Relaxed crystal structures

DyRhIn (P-62m), relaxed in r2SCAN:
{"group": "P-62m", "cell": {"a": 7.483, "c": 3.881}, "sites": [["Dy", "3f", 0.407, 0, 0], ["Rh", "1a", 0, 0, 0], ["Rh", "2d", "1/3", "2/3", 0.5], ["In", "3g", 0.7433, 0, 0.5]]}

DyPtIn (P-62m), relaxed in r2SCAN:
{"group": "P-62m", "cell": {"a": 7.624, "c": 3.842}, "sites": [["Dy", "3f", 0.4063, 0, 0], ["Pt", "1a", 0, 0, 0], ["Pt", "2d", "1/3", "2/3", 0.5], ["In", "3g", 0.7396, 0, 0.5]]}

ThIrIn (P-62m), relaxed in r2SCAN:
{"group": "P-62m", "cell": {"a": 7.628, "c": 4.056}, "sites": [["Th", "3f", 0.4122, 0, 0], ["Ir", "1a", 0, 0, 0], ["Ir", "2d", "1/3", "2/3", 0.5], ["In", "3g", 0.7527, 0, 0.5]]}

La3OsIr2In3 (P-62m), relaxed in r2SCAN:
{"group": "P-62m", "cell": {"a": 7.604, "c": 4.184}, "sites": [["La", "3f", 0.4132, 0, 0], ["Os", "1a", 0, 0, 0], ["Ir", "2d", "1/3", "2/3", 0.5], ["In", "3g", 0.7553, 0, 0.5]]}

La3RuIr2In3 (P-62m), relaxed in r2SCAN:
{"group": "P-62m", "cell": {"a": 7.627, "c": 4.147}, "sites": [["La", "3f", 0.4142, 0, 0], ["Ru", "1a", 0, 0, 0], ["Ir", "2d", "1/3", "2/3", 0.5], ["In", "3g", 0.7555, 0, 0.5]]}

La3RuPt2In3 (P-62m), relaxed in LDA:
{"group": "P-62m", "cell": {"a": 7.547, "c": 4.082}, "sites": [["La", "3f", 0.4091, 0, 0], ["Ru", "1a", 0, 0, 0], ["Pt", "2d", "1/3", "2/3", 0.5], ["In", "3g", 0.7553, 0, 0.5]]}

La3RuIr2In3 (P-62m), relaxed in LDA:
{"group": "P-62m", "cell": {"a": 7.473, "c": 4.068}, "sites": [["La", "3f", 0.413, 0, 0], ["Ru", "1a", 0, 0, 0], ["Ir", "2d", "1/3", "2/3", 0.5], ["In", "3g", 0.7535, 0, 0.5]]}

La3RuPt2In3 (P-62m), relaxed in r2SCAN:
{"group": "P-62m", "cell": {"a": 7.721, "c": 4.151}, "sites": [["La", "3f", 0.4108, 0, 0], ["Ru", "1a", 0, 0, 0], ["Pt", "2d", "1/3", "2/3", 0.5], ["In", "3g", 0.7583, 0, 0.5]]}

La3RuPt2In3 (Pnma), relaxed in r2SCAN:
{"group": "Pnma", "cell": {"a": 7.282, "b": 13.677, "c": 8.517}, "sites": [["La", "4c", 0.0392, 0.25, 0.171], ["La", "8d", 0.042, 0.5902, 0.1796], ["Ru", "4c", 0.2396, 0.25, 0.882], ["Pt", "8d", 0.2601, 0.5816, 0.8772], ["In", "4c", 0.1272, 0.25, 0.5594], ["In", "8d", 0.1429, 0.5847, 0.5627]]}

La3RuPt2In3 (P-6), relaxed in r2SCAN:
{"group": "P-6", "cell": {"a": 7.656, "c": 4.192}, "sites": [["La", "3j", 0.4098, 0.9895, 0], ["Pt", "1a", 0, 0, 0], ["Ru", "1d", "1/3", "2/3", 0.5], ["Pt", "1f", "2/3", "1/3", 0.5], ["In", "3k", 0.7518, -0.0031, 0.5]]}

LaIrIn (P63/mmc), relaxed in r2SCAN:
{"group": "P6_3/mmc", "cell": {"a": 4.685, "c": 7.639}, "sites": [["La", "2a", 0, 0, 0], ["Ir", "2c", "1/3", "2/3", 0.25], ["In", "2d", "1/3", "2/3", 0.75]]}
